Relaxed structures: I41/a BaWO4(101) on P21/c Pb2O3(10-2)

2 cells of BaWO4(101) on 1 of Pb2O3(10-2), with [010] along [010]; the film is strained by +2.1% and +0.9% in the plane and −1.0% along its normal. The learned potential PET-MAD placed the film on the substrate, for up to three pairs of terminations. DFT then relaxed up to 6 Å on each side of the interface, with the rest of the substrate held and the rest of the film rigid, and the same atoms of each slab alone.

The interface (16 Ba, 136 O, 48 Pb and 16 W atoms), relaxed in r2SCAN+rVV10:
216
Lattice="5.6587 0 0 0 14.0475 0 0 0 56" pbc="T T F"
O 0.557 2.831 6.658
Pb 1.472 5.455 6.668
O 2.272 9.856 6.657
Pb 1.358 12.479 6.667
O 4.973 5.408 7.304
O 3.515 12.43 7.301
Pb 4.398 3.389 7.544
Pb 4.091 10.411 7.542
O 3.43 1.47 7.556
O 5.06 8.496 7.557
O 0.81 0.003 8.328
O 2.489 4.088 8.272
O 2.023 7.027 8.325
O 0.339 11.112 8.27
Pb 1.532 2.007 8.411
Pb 1.298 9.031 8.412
Pb 4.205 6.819 9.024
Pb 4.281 13.84 9.016
O 5.404 2.934 9.392
O 3.084 9.959 9.39
O 2.448 1.865 10.432
O 0.381 8.887 10.433
Pb 1.364 5.011 10.635
Pb 1.463 12.035 10.634
O 3.555 4.782 11.241
O 4.932 11.806 11.243
Pb 4.268 2.799 11.277
Pb 4.22 9.822 11.277
O 5.165 0.815 11.49
O 3.324 7.837 11.49
O 0.516 3.418 12.185
O 2.313 10.442 12.185
Pb 1.39 1.418 12.391
Pb 1.439 8.441 12.391
O 0.718 6.457 12.463
O 2.111 13.481 12.463
Pb 4.188 6.242 13.085
Pb 4.3 13.265 13.085
O 3.211 2.406 13.175
O 5.278 9.43 13.175
O 0.381 1.306 14.357
Pb 1.47 4.494 14.447
O 2.448 8.33 14.357
Pb 1.359 11.518 14.447
Pb 4.219 2.295 15.141
O 4.94 4.279 15.069
Pb 4.269 9.318 15.141
O 3.547 11.303 15.069
O 3.346 0.294 15.347
O 5.142 7.318 15.347
O 2.313 2.888 16.061
O 0.516 9.912 16.061
Pb 1.439 0.887 16.267
O 2.111 5.926 16.338
Pb 1.39 7.911 16.267
O 0.718 12.95 16.338
Pb 4.3 5.711 16.961
Pb 4.188 12.735 16.961
O 5.278 1.876 17.05
O 3.211 8.9 17.05
O 2.448 0.776 18.233
O 0.381 7.799 18.233
Pb 1.359 3.964 18.322
Pb 1.47 10.988 18.322
O 3.547 3.749 18.945
O 4.94 10.773 18.945
Pb 4.269 1.764 19.017
Pb 4.219 8.788 19.017
O 3.346 6.787 19.222
O 5.142 13.811 19.222
O 0.516 2.358 19.937
O 2.313 9.381 19.937
Pb 1.39 0.357 20.142
Pb 1.439 7.381 20.142
O 0.718 5.396 20.214
O 2.111 12.42 20.214
Pb 4.188 5.181 20.837
Pb 4.3 12.205 20.837
O 3.211 1.346 20.926
O 5.278 8.369 20.926
O 0.381 0.245 22.108
O 2.448 7.269 22.108
Pb 1.47 3.434 22.198
Pb 1.359 10.457 22.198
O 4.94 3.219 22.82
O 3.547 10.242 22.82
Pb 4.219 1.234 22.892
Pb 4.269 8.258 22.892
O 5.142 6.257 23.098
O 3.346 13.281 23.098
O 2.319 1.845 23.759
O 0.519 8.844 23.77
Pb 1.396 6.848 24.006
Pb 1.422 13.913 23.989
O 2.114 4.862 24.072
O 0.721 11.922 24.078
Pb 4.293 4.631 24.659
Pb 4.187 11.7 24.65
O 5.257 0.833 24.836
O 3.244 7.781 24.815
O 2.512 13.849 25.868
O 0.484 6.859 25.995
Pb 1.405 2.935 26.228
Pb 1.472 9.74 26.202
Pb 4.238 7.616 26.781
O 4.952 9.606 26.844
Pb 4.27 0.763 26.864
O 3.584 2.749 26.897
O 5.18 12.784 26.911
O 3.264 5.659 26.98
Pb 1.465 13.307 27.64
O 0.512 1.238 27.807
O 2.142 11.345 27.785
O 0.764 4.339 27.936
O 2.452 8.246 27.917
Pb 1.433 6.342 27.951
Pb 4.319 11.281 28.446
O 3.125 0.089 28.628
Pb 4.279 4.324 28.685
O 5.174 6.911 28.663
O 2.179 6.171 30.223
Ba 1.32 1.457 30.441
Ba 3.921 8.397 30.489
O 5.35 13.165 30.497
O 0.469 3.957 30.932
O 3.43 11.086 30.943
O 3.396 2.92 31.289
O 0.496 9.815 31.295
W 1.119 5.476 31.538
W 4.108 12.576 31.635
O 5.401 6.569 31.823
O 2.781 13.761 31.849
O 5.388 1.333 32.647
O 2.435 8.231 32.654
W 4.092 2.547 32.878
W 1.182 9.501 32.887
O 1.979 5.181 33.065
O 4.814 12.217 33.237
O 1.911 10.947 33.647
O 4.781 3.993 33.678
O 2.761 1.94 33.904
O 5.502 8.91 33.919
Ba 1.264 13.645 34.142
Ba 4.035 6.618 34.185
Ba 1.221 3.699 35.418
Ba 4.05 10.723 35.418
O 5.377 1.372 35.635
O 2.548 8.396 35.635
O 0.515 6.37 35.89
O 3.345 13.393 35.89
O 3.337 5.22 36.358
O 0.508 12.244 36.358
W 4.056 0.773 36.679
W 1.226 7.797 36.679
O 2.724 1.936 36.921
O 5.553 8.96 36.921
O 5.38 3.697 37.713
O 2.551 10.721 37.713
W 4.047 4.858 37.959
W 1.218 11.882 37.959
O 4.762 0.42 38.283
O 1.933 7.444 38.283
O 4.751 6.283 38.758
O 1.922 13.307 38.758
O 2.728 4.254 39.002
O 5.558 11.278 39.002
Ba 1.223 1.933 39.217
Ba 4.053 8.957 39.217
Ba 1.221 6.035 40.487
Ba 4.05 13.058 40.487
O 5.377 3.708 40.705
O 2.548 10.732 40.705
O 3.345 1.682 40.959
O 0.515 8.705 40.959
O 0.508 0.532 41.428
O 3.337 7.556 41.428
W 4.056 3.109 41.749
W 1.226 10.133 41.749
O 2.724 4.272 41.991
O 5.553 11.296 41.991
O 5.38 6.033 42.783
O 2.551 13.056 42.783
W 1.218 0.17 43.028
W 4.047 7.194 43.028
O 4.762 2.756 43.353
O 1.933 9.78 43.353
O 1.922 1.595 43.827
O 4.751 8.619 43.827
O 2.728 6.59 44.071
O 5.558 13.613 44.071
Ba 1.223 4.269 44.286
Ba 4.053 11.293 44.286
Ba 4.042 1.383 45.565
Ba 1.213 8.406 45.565
O 5.38 6.071 45.799
O 2.551 13.095 45.799
O 3.368 3.977 46.032
O 0.539 11 46.032
O 0.501 2.793 46.606
O 3.33 9.817 46.606
W 4.027 5.453 46.789
W 1.198 12.477 46.789
O 2.672 6.613 46.96
O 5.502 13.637 46.96
O 2.662 1.357 47.962
O 5.492 8.381 47.962
W 1.237 2.433 48.203
W 4.066 9.456 48.203
O 4.644 5.217 48.424
O 1.815 12.241 48.424
O 1.745 3.938 48.984
O 4.574 10.962 48.984
Ba 1.264 6.491 49.12
Ba 4.094 13.515 49.12
O 0.098 1.57 49.249
O 2.928 8.593 49.249

The strained slab of I41/a BaWO4(101) alone (16 Ba, 64 O and 16 W atoms), relaxed in r2SCAN+rVV10:
96
Lattice="5.6587 0 0 0 14.0475 0 0 0 32" pbc="T T F"
O 2.344 6.375 6.613
O 5.173 13.398 6.613
Ba 1.182 1.455 6.746
Ba 4.011 8.479 6.747
O 0.695 4.006 6.891
O 3.525 11.03 6.891
O 3.451 2.743 7.436
O 0.622 9.766 7.435
W 1.206 5.516 7.666
W 4.035 12.54 7.667
O 5.438 6.589 7.905
O 2.609 13.613 7.905
O 5.424 1.323 8.893
O 2.594 8.347 8.893
W 4.074 2.489 9.067
W 1.244 9.513 9.066
O 1.942 5.16 9.262
O 4.771 12.184 9.262
O 4.731 3.97 9.818
O 1.902 10.994 9.817
O 2.723 1.865 10.058
O 5.552 8.89 10.057
Ba 4.063 6.567 10.299
Ba 1.234 13.591 10.299
Ba 1.221 3.681 11.566
Ba 4.05 10.705 11.566
O 5.377 1.354 11.783
O 2.547 8.378 11.783
O 0.515 6.351 12.037
O 3.344 13.375 12.037
O 3.337 5.202 12.506
O 0.507 12.226 12.506
W 4.055 0.755 12.827
W 1.226 7.779 12.827
O 2.724 1.918 13.069
O 5.553 8.942 13.069
O 5.38 3.679 13.861
O 2.551 10.703 13.861
W 4.047 4.84 14.106
W 1.218 11.864 14.106
O 4.762 0.402 14.431
O 1.933 7.426 14.431
O 4.751 6.265 14.905
O 1.922 13.289 14.905
O 2.728 4.236 15.15
O 5.557 11.259 15.15
Ba 1.223 1.915 15.365
Ba 4.052 8.939 15.365
Ba 1.221 6.016 16.635
Ba 4.05 13.04 16.635
O 5.377 3.689 16.852
O 2.547 10.713 16.852
O 3.344 1.663 17.107
O 0.515 8.687 17.107
O 0.507 0.514 17.576
O 3.337 7.537 17.576
W 4.055 3.091 17.896
W 1.226 10.114 17.896
O 2.724 4.253 18.139
O 5.553 11.277 18.139
O 5.38 6.014 18.93
O 2.551 13.038 18.93
W 1.218 0.152 19.176
W 4.047 7.175 19.176
O 4.762 2.738 19.5
O 1.933 9.761 19.5
O 1.922 1.577 19.975
O 4.751 8.6 19.975
O 2.728 6.571 20.219
O 5.557 13.595 20.219
Ba 1.223 4.251 20.434
Ba 4.052 11.274 20.434
Ba 4.042 1.365 21.713
Ba 1.213 8.388 21.713
O 5.38 6.053 21.946
O 2.551 13.077 21.946
O 3.368 3.958 22.18
O 0.538 10.982 22.18
O 0.501 2.775 22.753
O 3.33 9.799 22.753
W 4.027 5.435 22.937
W 1.197 12.459 22.937
O 2.672 6.595 23.108
O 5.501 13.619 23.108
O 2.662 1.339 24.109
O 5.491 8.363 24.109
W 1.236 2.414 24.351
W 4.066 9.438 24.351
O 4.644 5.199 24.572
O 1.815 12.223 24.572
O 1.744 3.92 25.132
O 4.574 10.944 25.132
Ba 1.264 6.473 25.267
Ba 4.093 13.497 25.267
O 0.098 1.552 25.397
O 2.928 8.575 25.397
